Relaxed structures from a DFT study of W on Ga's site in GaN (P63mc)

They can include metastable forms and reference structures, such as a clean host or a free molecule. Learned potentials proposed many of the starting structures, and made any amorphous part.

A periodic cell (Ga149N150W, charge +3), relaxed in HSE06:
300
Lattice="15.9242 0 0 -7.9621 13.7908 0 0 0 15.534" pbc="T T T"
Ga 3.279 1.881 0.027
Ga 12.645 1.881 0.027
Ga 4.805 4.613 0
Ga 11.118 4.613 0
Ga -1.676 4.657 0.027
Ga 1.675 4.657 0.027
Ga -0.001 7.37 0.004
Ga 7.962 10.081 0
Ga -6.36 12.769 0.027
Ga 6.359 12.769 0.027
Ga -3.172 12.864 0.004
Ga 3.171 12.864 0.004
N -0.001 1.839 1.834
N 6.37 1.84 1.947
N 9.553 1.84 1.947
N 4.775 4.596 1.949
N 7.962 4.597 1.947
N 11.148 4.596 1.949
N -3.187 7.354 1.947
N 3.186 7.354 1.947
N 6.369 7.355 1.947
N 9.554 7.355 1.947
N -4.779 10.112 1.947
N -1.594 10.113 1.949
N 1.593 10.113 1.949
N 4.778 10.112 1.947
N 7.962 10.115 1.949
N -0.001 12.872 1.949
N 3.187 1.842 1.952
N 12.736 1.842 1.952
N -1.597 4.598 1.952
N 1.596 4.598 1.952
N -0.001 7.353 1.952
N -6.371 12.867 1.952
N -3.187 12.872 1.952
N 3.186 12.872 1.952
N 6.37 12.867 1.952
Ga 1.68 0.868 2.628
Ga 4.805 0.91 2.602
Ga 7.962 0.916 2.591
Ga 11.118 0.91 2.602
Ga 14.243 0.868 2.628
Ga 3.202 3.688 2.613
Ga 6.375 3.679 2.592
Ga 9.548 3.679 2.592
Ga 12.721 3.688 2.613
Ga -0.001 3.779 2.628
Ga 4.782 6.44 2.592
Ga 7.962 6.436 2.589
Ga 11.142 6.44 2.592
Ga -1.599 6.464 2.602
Ga 1.598 6.464 2.602
Ga -3.183 9.195 2.591
Ga -0.001 9.201 2.591
Ga 3.182 9.195 2.591
Ga 6.368 9.187 2.592
Ga 9.555 9.187 2.592
Ga -4.756 11.932 2.602
Ga -1.586 11.948 2.591
Ga 1.585 11.948 2.591
Ga 4.755 11.932 2.602
Ga 7.962 11.931 2.613
N 1.586 0.923 4.536
N 4.774 0.92 4.543
N 7.962 0.919 4.539
N 11.149 0.92 4.543
N 14.337 0.923 4.536
N -0.001 3.671 4.536
N 3.183 3.677 4.547
N 6.368 3.677 4.539
N 9.555 3.677 4.539
N 12.74 3.677 4.548
N -1.592 6.433 4.543
N 1.591 6.433 4.543
N 4.776 6.435 4.539
N 7.962 6.436 4.538
N 11.147 6.435 4.539
N -3.185 9.194 4.539
N -0.001 9.193 4.539
N 3.184 9.194 4.539
N 6.369 9.195 4.539
N 9.554 9.195 4.539
N -4.779 11.954 4.543
N -1.594 11.952 4.539
N 1.592 11.952 4.539
N 4.778 11.954 4.543
N 7.962 11.953 4.547
Ga -0.001 1.839 5.193
Ga 3.196 1.843 5.192
Ga 6.374 1.841 5.182
Ga 9.549 1.841 5.182
Ga 12.727 1.843 5.192
Ga -1.603 4.604 5.192
Ga 1.602 4.604 5.192
Ga 4.786 4.602 5.183
Ga 7.962 4.599 5.178
Ga 11.137 4.602 5.183
Ga -3.19 7.358 5.182
Ga -0.001 7.361 5.184
Ga 3.189 7.358 5.182
Ga 6.371 7.354 5.178
Ga 9.552 7.354 5.178
Ga -4.777 10.108 5.182
Ga -1.593 10.113 5.179
Ga 1.592 10.113 5.179
Ga 4.776 10.108 5.182
Ga 7.962 10.103 5.183
Ga -6.369 12.859 5.192
Ga -3.18 12.868 5.184
Ga -0.001 12.871 5.179
Ga 3.179 12.868 5.184
Ga 6.367 12.859 5.192
N -0.001 1.839 7.137
N 3.183 1.838 7.136
N 6.369 1.839 7.13
N 9.554 1.839 7.13
N 12.74 1.838 7.136
N -1.592 4.596 7.136
N 1.59 4.596 7.136
N 4.777 4.597 7.131
N 7.962 4.597 7.128
N 11.146 4.597 7.132
N -3.186 7.355 7.13
N -0.001 7.355 7.132
N 3.184 7.355 7.13
N 6.369 7.355 7.128
N 9.554 7.355 7.128
N -4.778 10.113 7.13
N -1.593 10.113 7.129
N 1.592 10.113 7.129
N 4.777 10.113 7.13
N 7.962 10.113 7.131
N -6.37 12.873 7.136
N -3.186 12.871 7.132
N -0.001 12.872 7.129
N 3.185 12.871 7.132
N 6.369 12.873 7.136
Ga 1.597 0.917 7.769
Ga 4.783 0.917 7.765
Ga 7.962 0.918 7.764
Ga 11.14 0.917 7.765
Ga 14.327 0.917 7.769
Ga -0.001 3.683 7.769
Ga 3.19 3.681 7.766
Ga 6.372 3.678 7.765
Ga 9.551 3.678 7.765
Ga 12.733 3.681 7.766
Ga -1.594 6.443 7.766
Ga 1.593 6.443 7.766
Ga 4.779 6.438 7.765
Ga 7.962 6.436 7.763
Ga 11.144 6.438 7.765
Ga -3.184 9.195 7.764
Ga -0.001 9.197 7.764
Ga 3.183 9.195 7.764
Ga 6.368 9.191 7.765
Ga 9.555 9.191 7.765
Ga -4.772 11.947 7.765
Ga 4.771 11.947 7.765
Ga 7.962 11.945 7.766
Ga -1.59 11.95 7.764
Ga 1.589 11.95 7.764
N 1.595 0.918 9.733
N 4.779 0.919 9.721
N 7.962 0.918 9.718
N 11.144 0.919 9.721
N 14.328 0.918 9.733
N -0.001 3.681 9.733
N 3.186 3.679 9.723
N 6.37 3.677 9.718
N 9.553 3.677 9.718
N 12.737 3.679 9.723
N -1.593 6.438 9.721
N 1.592 6.438 9.721
N 4.777 6.436 9.718
N 7.962 6.436 9.717
N 11.146 6.436 9.718
N -3.185 9.194 9.718
N -0.001 9.194 9.717
N 3.184 9.194 9.718
N 6.369 9.193 9.718
N 9.555 9.193 9.718
N 7.962 11.95 9.723
N -4.776 11.95 9.721
N -1.592 11.952 9.717
N 1.591 11.952 9.717
N 4.775 11.95 9.721
Ga -0.001 1.839 10.318
Ga 3.199 1.843 10.338
Ga 6.375 1.84 10.348
Ga 9.548 1.84 10.348
Ga 12.724 1.843 10.338
Ga -1.604 4.608 10.338
Ga 1.603 4.608 10.338
Ga 4.786 4.602 10.348
Ga 7.962 4.599 10.349
Ga 11.137 4.602 10.348
Ga -3.19 7.359 10.348
Ga -0.001 7.361 10.348
Ga 3.189 7.359 10.348
Ga 6.371 7.354 10.349
Ga 9.552 7.354 10.349
Ga -4.777 10.107 10.348
Ga -1.592 10.114 10.349
Ga 1.591 10.114 10.349
Ga 4.775 10.107 10.348
Ga 7.962 10.103 10.348
Ga -6.366 12.856 10.338
Ga -3.18 12.868 10.348
Ga -0.001 12.87 10.349
Ga 3.179 12.868 10.348
Ga 6.365 12.856 10.338
N -0.001 1.839 12.323
N 3.189 1.842 12.316
N 6.37 1.84 12.306
N 9.554 1.84 12.306
N 12.734 1.842 12.316
N -1.598 4.599 12.316
N 1.597 4.599 12.316
N 4.778 4.598 12.307
N 7.962 4.598 12.305
N 11.145 4.598 12.307
N -3.186 7.355 12.306
N -0.001 7.355 12.307
N 3.185 7.355 12.306
N 6.37 7.355 12.305
N 9.553 7.355 12.305
N -4.779 10.112 12.306
N -1.593 10.113 12.305
N 1.592 10.113 12.305
N 4.777 10.112 12.306
N 7.962 10.111 12.307
N -6.37 12.865 12.316
N -3.185 12.871 12.306
N -0.001 12.871 12.305
N 3.184 12.871 12.306
N 6.369 12.865 12.316
Ga 1.613 0.907 12.83
Ga 14.311 0.907 12.83
Ga -0.001 3.701 12.83
Ga 4.794 0.912 12.931
Ga 7.962 0.916 12.934
Ga 11.129 0.912 12.931
Ga 3.2 3.686 12.93
Ga 6.375 3.678 12.936
Ga 9.548 3.679 12.936
Ga 12.724 3.686 12.93
Ga 4.781 6.44 12.936
Ga 7.962 6.436 12.937
Ga 11.143 6.44 12.936
Ga -1.595 6.454 12.931
Ga 1.594 6.454 12.931
Ga -3.183 9.195 12.934
Ga -0.001 9.2 12.937
Ga 3.182 9.195 12.934
Ga 6.367 9.188 12.936
Ga 9.556 9.188 12.936
Ga -4.763 11.941 12.931
Ga -1.588 11.949 12.937
Ga 1.587 11.949 12.937
Ga 4.762 11.941 12.931
Ga 7.962 11.934 12.93
N 4.775 0.914 14.892
N 7.962 0.914 14.89
N 11.149 0.914 14.892
N 1.537 0.951 14.923
N 14.386 0.951 14.923
N -0.001 3.614 14.923
N 3.186 3.678 14.894
N 6.37 3.674 14.892
N 9.553 3.674 14.892
N 12.737 3.678 14.894
N -1.587 6.436 14.892
N 1.586 6.436 14.892
N 4.774 6.438 14.892
N 7.962 6.436 14.893
N 11.149 6.438 14.892
N -3.181 9.196 14.89
N -0.001 9.193 14.893
N 3.18 9.196 14.89
N 6.366 9.195 14.892
N 9.557 9.195 14.892
N 7.962 11.95 14.894
N -4.774 11.956 14.892
N -1.593 11.952 14.893
N 1.592 11.952 14.893
N 4.773 11.956 14.892
W 0 1.838 15.506
Ga 6.386 1.841 15.531
Ga 9.537 1.841 15.531
Ga 7.962 4.6 15.531
Ga -3.196 7.368 15.531
Ga 3.195 7.368 15.531
Ga 6.372 7.353 15.531
Ga 9.551 7.353 15.531
Ga -4.771 10.097 15.531
Ga -1.59 10.115 15.532
Ga 1.589 10.115 15.532
Ga 4.77 10.098 15.531
Ga -0.001 12.868 15.532

A periodic cell (Ga149N150W, charge +2, net moment 1 μB), relaxed in HSE06:
300
Lattice="15.9242 0 0 -7.9621 13.7908 0 0 0 15.534" pbc="T T T"
Ga 3.256 1.86 0.016
Ga 12.681 1.859 0.015
Ga 4.792 4.605 -0.001
Ga 11.124 4.605 0
Ga -1.666 4.654 0.027
Ga 1.649 4.651 0.018
Ga -3.197 7.367 0
Ga -0.004 7.37 0.004
Ga 3.192 7.368 -0.001
Ga -4.773 10.097 0
Ga -1.591 10.114 -0.001
Ga 7.958 10.089 0.001
Ga -6.358 12.781 0.027
Ga 6.358 12.808 0.016
Ga -3.176 12.861 0.004
Ga 3.177 12.866 0.001
N 0.011 1.847 1.878
N 3.192 1.84 1.948
N 6.372 1.839 1.948
N 9.557 1.839 1.948
N 12.744 1.841 1.949
N 4.776 4.596 1.949
N 7.961 4.596 1.949
N 3.186 7.357 1.949
N 6.369 7.355 1.949
N 9.553 7.354 1.949
N 1.593 10.114 1.95
N 4.779 10.116 1.948
N 0.001 12.872 1.949
N -1.597 4.601 1.961
N 1.598 4.603 1.95
N 11.147 4.596 1.951
N -3.187 7.355 1.951
N -0.001 7.355 1.953
N -4.779 10.112 1.951
N -1.593 10.113 1.95
N 7.961 10.114 1.951
N -6.369 12.868 1.961
N -3.186 12.871 1.953
N 3.188 12.873 1.95
N 6.374 12.875 1.951
Ga 1.648 0.896 2.613
Ga 4.797 0.912 2.598
Ga 7.965 0.917 2.59
Ga 11.136 0.915 2.595
Ga 14.297 0.901 2.606
Ga 0.006 3.741 2.614
Ga 3.197 3.685 2.603
Ga 6.373 3.678 2.59
Ga 9.55 3.678 2.59
Ga 12.727 3.684 2.605
Ga 4.78 6.439 2.591
Ga 7.961 6.435 2.589
Ga 11.143 6.438 2.592
Ga -1.597 6.456 2.602
Ga 1.596 6.458 2.599
Ga -3.184 9.195 2.592
Ga 0 9.2 2.591
Ga 3.185 9.198 2.59
Ga 6.368 9.19 2.591
Ga 9.554 9.189 2.592
Ga -4.763 11.939 2.601
Ga -1.587 11.949 2.591
Ga 4.768 11.945 2.596
Ga 7.961 11.939 2.606
Ga 1.59 11.951 2.589
N 1.588 0.922 4.538
N 4.775 0.92 4.543
N 7.963 0.92 4.539
N 11.15 0.92 4.541
N 14.338 0.923 4.537
N 0 3.673 4.538
N 3.183 3.677 4.544
N 6.368 3.677 4.539
N 9.554 3.677 4.539
N 12.74 3.677 4.546
N -1.592 6.435 4.546
N 1.592 6.435 4.543
N 4.776 6.435 4.54
N 7.961 6.435 4.539
N 11.147 6.435 4.541
N -3.185 9.194 4.541
N 0 9.194 4.54
N 3.185 9.195 4.539
N 6.369 9.194 4.54
N 9.554 9.194 4.541
N -4.778 11.953 4.546
N -1.592 11.952 4.54
N 1.594 11.953 4.539
N 4.78 11.954 4.541
N 7.961 11.953 4.547
Ga 0 1.839 5.19
Ga 3.192 1.841 5.187
Ga 6.373 1.84 5.179
Ga 9.553 1.84 5.179
Ga 12.735 1.841 5.186
Ga -1.599 4.602 5.186
Ga 1.598 4.602 5.187
Ga 4.782 4.6 5.181
Ga 7.962 4.598 5.177
Ga 11.141 4.6 5.181
Ga -3.189 7.357 5.181
Ga 0 7.36 5.183
Ga 3.188 7.358 5.18
Ga 6.37 7.354 5.177
Ga 9.553 7.354 5.178
Ga -4.778 10.109 5.181
Ga -1.592 10.114 5.179
Ga 1.593 10.114 5.178
Ga 4.777 10.111 5.179
Ga 7.961 10.107 5.181
Ga -6.369 12.864 5.186
Ga -3.181 12.869 5.182
Ga 0.001 12.871 5.178
Ga 3.183 12.87 5.179
Ga 6.369 12.867 5.186
N 0.001 1.839 7.137
N 3.183 1.838 7.135
N 6.369 1.839 7.13
N 9.555 1.839 7.129
N 12.742 1.838 7.134
N -1.591 4.596 7.134
N 1.591 4.596 7.135
N 4.776 4.596 7.131
N 7.961 4.597 7.129
N 11.146 4.597 7.131
N -3.186 7.355 7.131
N 0 7.355 7.132
N 3.185 7.355 7.13
N 6.369 7.355 7.129
N 9.554 7.355 7.129
N -4.778 10.113 7.131
N -1.593 10.113 7.13
N 1.592 10.113 7.129
N 4.777 10.113 7.129
N 7.962 10.113 7.131
N -6.37 12.873 7.134
N -3.185 12.871 7.132
N 0 12.871 7.129
N 3.185 12.871 7.129
N 6.37 12.874 7.134
Ga 1.595 0.917 7.771
Ga 4.782 0.917 7.765
Ga 7.962 0.918 7.764
Ga 11.143 0.917 7.763
Ga 14.33 0.918 7.77
Ga 0 3.681 7.771
Ga 3.188 3.68 7.766
Ga 6.371 3.678 7.765
Ga 9.552 3.678 7.764
Ga 12.735 3.68 7.764
Ga -1.594 6.44 7.765
Ga 1.593 6.441 7.766
Ga 4.778 6.437 7.765
Ga 7.961 6.435 7.764
Ga 11.145 6.437 7.765
Ga -3.184 9.194 7.765
Ga 0 9.197 7.765
Ga 3.184 9.195 7.764
Ga 6.369 9.192 7.764
Ga 9.554 9.191 7.765
Ga -4.774 11.949 7.765
Ga 4.773 11.949 7.763
Ga 7.962 11.947 7.764
Ga -1.59 11.951 7.765
Ga 1.591 11.951 7.763
N 1.593 0.918 9.734
N 4.778 0.918 9.72
N 7.962 0.918 9.717
N 11.145 0.918 9.717
N 14.332 0.919 9.732
N -0.001 3.679 9.734
N 3.185 3.678 9.723
N 6.369 3.677 9.718
N 9.553 3.677 9.718
N 12.737 3.68 9.72
N -1.594 6.437 9.721
N 1.592 6.437 9.721
N 4.776 6.436 9.718
N 7.961 6.435 9.717
N 11.146 6.436 9.719
N -3.185 9.194 9.718
N 0 9.194 9.718
N 3.184 9.194 9.717
N 6.369 9.193 9.718
N 9.554 9.193 9.719
N 7.963 11.949 9.72
N -4.777 11.95 9.72
N -1.592 11.951 9.718
N 1.592 11.952 9.717
N 4.775 11.95 9.717
Ga 0 1.839 10.339
Ga 3.195 1.841 10.343
Ga 6.374 1.839 10.349
Ga 9.551 1.839 10.349
Ga 12.728 1.843 10.34
Ga -1.602 4.605 10.344
Ga 1.6 4.605 10.343
Ga 3.187 7.358 10.35
Ga 4.776 10.109 10.349
Ga -6.368 12.859 10.343
Ga -3.182 12.868 10.35
Ga 3.181 12.869 10.348
Ga 6.367 12.859 10.34
Ga 4.783 4.6 10.35
Ga 7.961 4.598 10.35
Ga 11.14 4.6 10.35
Ga -3.189 7.358 10.35
Ga -0.001 7.36 10.35
Ga 6.37 7.354 10.35
Ga 9.552 7.354 10.351
Ga -4.777 10.108 10.35
Ga -1.593 10.113 10.351
Ga 1.592 10.114 10.35
Ga 7.961 10.105 10.35
Ga 0 12.87 10.35
N 0.004 1.841 12.34
N 3.191 1.84 12.313
N 6.37 1.839 12.306
N 9.553 1.839 12.305
N 12.731 1.843 12.305
N -1.599 4.602 12.315
N 1.596 4.602 12.314
N 4.776 4.596 12.308
N 7.96 4.596 12.305
N 11.144 4.598 12.307
N -3.188 7.355 12.306
N -0.002 7.356 12.308
N 3.185 7.356 12.306
N 6.368 7.353 12.305
N 9.552 7.353 12.306
N -4.779 10.11 12.306
N -1.594 10.113 12.306
N 1.592 10.113 12.305
N 4.777 10.111 12.305
N 7.961 10.11 12.307
N -6.369 12.863 12.313
N -3.185 12.869 12.307
N 0 12.871 12.305
N 3.184 12.871 12.305
N 6.37 12.862 12.305
Ga 1.618 0.902 12.866
Ga 4.792 0.912 12.933
Ga 7.963 0.916 12.937
Ga 11.134 0.915 12.932
Ga 14.305 0.904 12.866
Ga -0.002 3.707 12.866
Ga 3.194 3.683 12.934
Ga 6.372 3.677 12.938
Ga 9.549 3.678 12.938
Ga 12.726 3.682 12.936
Ga 4.778 6.438 12.938
Ga 7.96 6.435 12.94
Ga 11.142 6.438 12.939
Ga -1.597 6.452 12.937
Ga 1.593 6.453 12.934
Ga -3.184 9.194 12.937
Ga -0.001 9.199 12.939
Ga 3.183 9.196 12.937
Ga 6.367 9.189 12.938
Ga 9.554 9.188 12.939
Ga -4.767 11.94 12.937
Ga -1.589 11.949 12.939
Ga 4.767 11.943 12.932
Ga 7.96 11.938 12.937
Ga 1.589 11.95 12.938
N 1.575 0.886 14.917
N 4.779 0.911 14.892
N 7.963 0.915 14.892
N 11.149 0.915 14.89
N 14.359 0.929 14.874
N -0.031 3.685 14.927
N 3.176 3.672 14.895
N 6.366 3.673 14.894
N 9.55 3.674 14.893
N 12.732 3.676 14.897
N -1.596 6.447 14.895
N 1.587 6.444 14.893
N 4.772 6.434 14.894
N 7.959 6.434 14.894
N 11.146 6.436 14.895
N -3.183 9.195 14.893
N 0 9.196 14.894
N 3.182 9.197 14.892
N 6.365 9.191 14.893
N 9.554 9.192 14.895
N -4.77 11.944 14.895
N 7.958 11.945 14.897
N -1.591 11.951 14.894
N 1.593 11.953 14.893
N 4.775 11.954 14.891
Ga 6.383 1.838 15.532
Ga 9.545 1.839 15.531
W 0.025 1.856 15.469
Ga 7.959 4.598 15.531
Ga 6.369 7.351 15.531
Ga 9.549 7.352 15.532
Ga 1.59 10.116 15.532
Ga 4.773 10.104 15.532
Ga 0.001 12.868 15.532

A periodic cell (Ga149N150W, charge +1, net moment 2 μB), relaxed in HSE06:
300
Lattice="15.9242 0 0 -7.9621 13.7908 0 0 0 15.534" pbc="T T T"
Ga 3.241 1.848 0.013
Ga 6.381 1.84 0
Ga 9.542 1.84 0
Ga 12.682 1.848 0.013
Ga -1.629 4.641 0.013
Ga 1.628 4.641 0.013
Ga 4.787 4.603 0
Ga 11.136 4.603 0
Ga -3.192 7.364 0
Ga -0.001 7.365 0.001
Ga 3.191 7.364 0
Ga -4.773 10.102 0
Ga 4.772 10.102 0
Ga 7.961 10.102 0
Ga -6.35 12.818 0.013
Ga 6.349 12.818 0.013
Ga -3.177 12.866 0.001
Ga 3.175 12.866 0.001
N 0 1.838 1.926
N 3.188 1.839 1.955
N 6.37 1.839 1.952
N 9.553 1.839 1.952
N 12.735 1.839 1.955
N -1.595 4.599 1.955
N 1.594 4.599 1.955
N 4.776 4.597 1.951
N 7.961 4.597 1.951
N 11.147 4.597 1.951
N -3.186 7.355 1.952
N -0.001 7.355 1.952
N 3.185 7.355 1.952
N 6.369 7.355 1.95
N 9.554 7.355 1.95
N -4.778 10.112 1.952
N -1.593 10.113 1.951
N 1.592 10.113 1.951
N 4.777 10.112 1.952
N 7.961 10.113 1.951
N -6.369 12.868 1.955
N -3.186 12.871 1.952
N -0.001 12.872 1.951
N 3.184 12.871 1.952
N 6.368 12.868 1.955
Ga 1.61 0.909 2.599
Ga 4.786 0.916 2.595
Ga 7.962 0.918 2.59
Ga 11.137 0.916 2.595
Ga 14.314 0.909 2.599
Ga -0.001 3.698 2.599
Ga 3.19 3.681 2.597
Ga 6.371 3.678 2.589
Ga 9.552 3.678 2.589
Ga 12.733 3.681 2.597
Ga -1.595 6.445 2.595
Ga 1.593 6.445 2.595
Ga 4.778 6.437 2.589
Ga 7.961 6.436 2.588
Ga 11.145 6.437 2.589
Ga -3.184 9.194 2.59
Ga -0.001 9.196 2.589
Ga 3.183 9.194 2.59
Ga 6.369 9.192 2.589
Ga 9.554 9.192 2.589
Ga -4.77 11.946 2.595
Ga 4.769 11.946 2.595
Ga 7.961 11.945 2.597
Ga -1.591 11.95 2.589
Ga 1.589 11.951 2.589
N 1.59 0.92 4.542
N 4.776 0.919 4.544
N 7.962 0.919 4.541
N 11.147 0.919 4.544
N 14.333 0.92 4.542
N -0.001 3.675 4.542
N 3.184 3.677 4.545
N 6.369 3.677 4.54
N 9.554 3.677 4.54
N 12.739 3.677 4.545
N -1.593 6.435 4.544
N 1.591 6.435 4.544
N 4.777 6.435 4.54
N 7.961 6.436 4.54
N 11.146 6.435 4.54
N -3.185 9.194 4.541
N -0.001 9.194 4.54
N 3.184 9.194 4.541
N 6.369 9.194 4.54
N 9.554 9.194 4.54
N -4.778 11.952 4.544
N -1.593 11.952 4.54
N 1.592 11.952 4.54
N 4.777 11.952 4.544
N 7.961 11.953 4.545
Ga -0.001 1.839 5.185
Ga 3.187 1.839 5.183
Ga 6.371 1.84 5.178
Ga 9.552 1.84 5.178
Ga 12.736 1.839 5.183
Ga -1.595 4.599 5.183
Ga 1.593 4.599 5.183
Ga 4.779 4.598 5.178
Ga 7.961 4.598 5.177
Ga 11.144 4.598 5.178
Ga -3.187 7.356 5.178
Ga -0.001 7.357 5.179
Ga 3.186 7.356 5.178
Ga 6.37 7.355 5.177
Ga 9.553 7.355 5.177
Ga -4.778 10.111 5.178
Ga -1.593 10.113 5.177
Ga 1.592 10.113 5.177
Ga 4.777 10.111 5.178
Ga 7.961 10.11 5.178
Ga -6.37 12.869 5.183
Ga -3.183 12.87 5.179
Ga -0.001 12.871 5.177
Ga 3.182 12.87 5.179
Ga 6.368 12.869 5.183
N -0.001 1.839 7.136
N 3.183 1.838 7.134
N 6.369 1.839 7.13
N 9.554 1.839 7.13
N 12.74 1.838 7.134
N -1.591 4.596 7.134
N 1.59 4.596 7.134
N 4.777 4.597 7.13
N 7.961 4.597 7.129
N 11.146 4.597 7.13
N -3.186 7.355 7.13
N -0.001 7.356 7.13
N 3.185 7.355 7.13
N 6.369 7.355 7.129
N 9.554 7.355 7.129
N -4.778 10.113 7.13
N -1.593 10.113 7.129
N 1.592 10.113 7.129
N 4.777 10.113 7.13
N 7.961 10.113 7.13
N -6.37 12.873 7.134
N -3.185 12.871 7.13
N -0.001 12.871 7.129
N 3.184 12.871 7.13
N 6.369 12.873 7.134
Ga 1.592 0.919 7.772
Ga 4.779 0.918 7.764
Ga 7.961 0.919 7.764
Ga 11.144 0.918 7.764
Ga 14.331 0.919 7.772
Ga -0.001 3.677 7.772
Ga 3.187 3.679 7.764
Ga 6.37 3.678 7.765
Ga 9.553 3.678 7.765
Ga 12.736 3.679 7.764
Ga -1.593 6.439 7.764
Ga 1.592 6.439 7.764
Ga 4.778 6.436 7.765
Ga 7.961 6.436 7.764
Ga 11.145 6.436 7.765
Ga -3.185 9.194 7.764
Ga -0.001 9.195 7.765
Ga 3.184 9.194 7.764
Ga 6.369 9.192 7.765
Ga 9.554 9.192 7.765
Ga 7.961 11.949 7.764
Ga -4.775 11.95 7.764
Ga -1.592 11.951 7.765
Ga 1.591 11.951 7.765
Ga 4.774 11.95 7.764
N 1.59 0.92 9.733
N 4.779 0.918 9.717
N 7.961 0.919 9.717
N 11.144 0.918 9.717
N 14.333 0.92 9.733
N -0.001 3.675 9.733
N 3.187 3.679 9.718
N 6.37 3.678 9.718
N 9.553 3.678 9.718
N 12.736 3.679 9.718
N -1.593 6.438 9.717
N 1.592 6.438 9.717
N 4.777 6.436 9.718
N 7.961 6.436 9.718
N 11.146 6.436 9.718
N -3.185 9.194 9.717
N -0.001 9.194 9.718
N 3.184 9.194 9.717
N 6.369 9.193 9.718
N 9.554 9.193 9.718
N 7.961 11.949 9.718
N -4.776 11.95 9.717
N -1.592 11.952 9.718
N 1.591 11.952 9.718
N 4.775 11.95 9.717
Ga 3.193 1.842 10.345
Ga 12.73 1.842 10.345
Ga -1.601 4.603 10.345
Ga 1.599 4.603 10.345
Ga -6.369 12.862 10.345
Ga 6.367 12.862 10.345
Ga -0.001 1.839 10.362
Ga 6.372 1.84 10.35
Ga 9.551 1.84 10.35
Ga 4.781 4.599 10.352
Ga 7.961 4.598 10.352
Ga 11.142 4.599 10.352
Ga -3.188 7.357 10.35
Ga -0.001 7.358 10.351
Ga 3.186 7.357 10.35
Ga 6.37 7.354 10.352
Ga 9.553 7.354 10.352
Ga -4.777 10.11 10.35
Ga -1.593 10.113 10.352
Ga 1.592 10.113 10.352
Ga 4.776 10.11 10.35
Ga 7.961 10.109 10.352
Ga -3.183 12.87 10.351
Ga -0.001 12.871 10.352
Ga 3.182 12.87 10.351
N 3.196 1.843 12.303
N 6.372 1.84 12.305
N 9.551 1.84 12.305
N 12.727 1.843 12.303
N -1.603 4.605 12.303
N 1.601 4.605 12.303
N 4.778 4.598 12.308
N 7.961 4.598 12.306
N 11.145 4.598 12.308
N -3.188 7.357 12.305
N -0.001 7.356 12.306
N 3.187 7.357 12.305
N 6.37 7.355 12.306
N 9.553 7.355 12.306
N -4.778 10.11 12.305
N -1.593 10.113 12.306
N 1.592 10.113 12.306
N 4.776 10.11 12.305
N 7.961 10.111 12.308
N -6.368 12.859 12.303
N -3.185 12.871 12.306
N -0.001 12.871 12.306
N 3.183 12.871 12.306
N 6.367 12.859 12.303
N -0.001 1.839 12.361
Ga 1.627 0.899 12.898
Ga 4.789 0.917 12.937
Ga 7.961 0.918 12.94
Ga 11.134 0.917 12.937
Ga 14.296 0.899 12.897
Ga -0.001 3.718 12.897
Ga 3.191 3.681 12.94
Ga 6.372 3.678 12.941
Ga 9.551 3.678 12.941
Ga 12.732 3.681 12.94
Ga -1.597 6.448 12.937
Ga 1.596 6.448 12.937
Ga 4.779 6.438 12.941
Ga 7.961 6.436 12.941
Ga 11.144 6.438 12.941
Ga -3.185 9.194 12.94
Ga -0.001 9.197 12.941
Ga 3.183 9.194 12.94
Ga 6.368 9.191 12.941
Ga 9.555 9.191 12.941
Ga -4.769 11.942 12.937
Ga 4.768 11.942 12.937
Ga 7.961 11.944 12.94
Ga -1.59 11.95 12.941
Ga 1.589 11.95 12.941
N 1.645 0.889 14.884
N 4.792 0.915 14.893
N 7.962 0.917 14.894
N 11.131 0.915 14.893
N 14.278 0.889 14.884
N -0.001 3.738 14.884
N 3.183 3.677 14.898
N 6.37 3.677 14.896
N 9.553 3.677 14.896
N 12.74 3.677 14.898
N 4.776 6.437 14.896
N 7.961 6.436 14.895
N 11.147 6.437 14.895
N -1.596 6.451 14.893
N 1.595 6.451 14.893
N -3.183 9.195 14.894
N -0.001 9.196 14.895
N 3.182 9.195 14.894
N 6.368 9.193 14.896
N 9.555 9.193 14.896
N -4.766 11.941 14.893
N 4.765 11.941 14.893
N -1.591 11.951 14.895
N 1.59 11.951 14.895
N 7.961 11.953 14.898
W -0.001 1.839 15.428
Ga 7.961 4.599 15.532
Ga 6.371 7.354 15.532
Ga 9.552 7.354 15.532
Ga -1.592 10.114 15.532
Ga 1.59 10.114 15.532
Ga -0.001 12.87 15.532
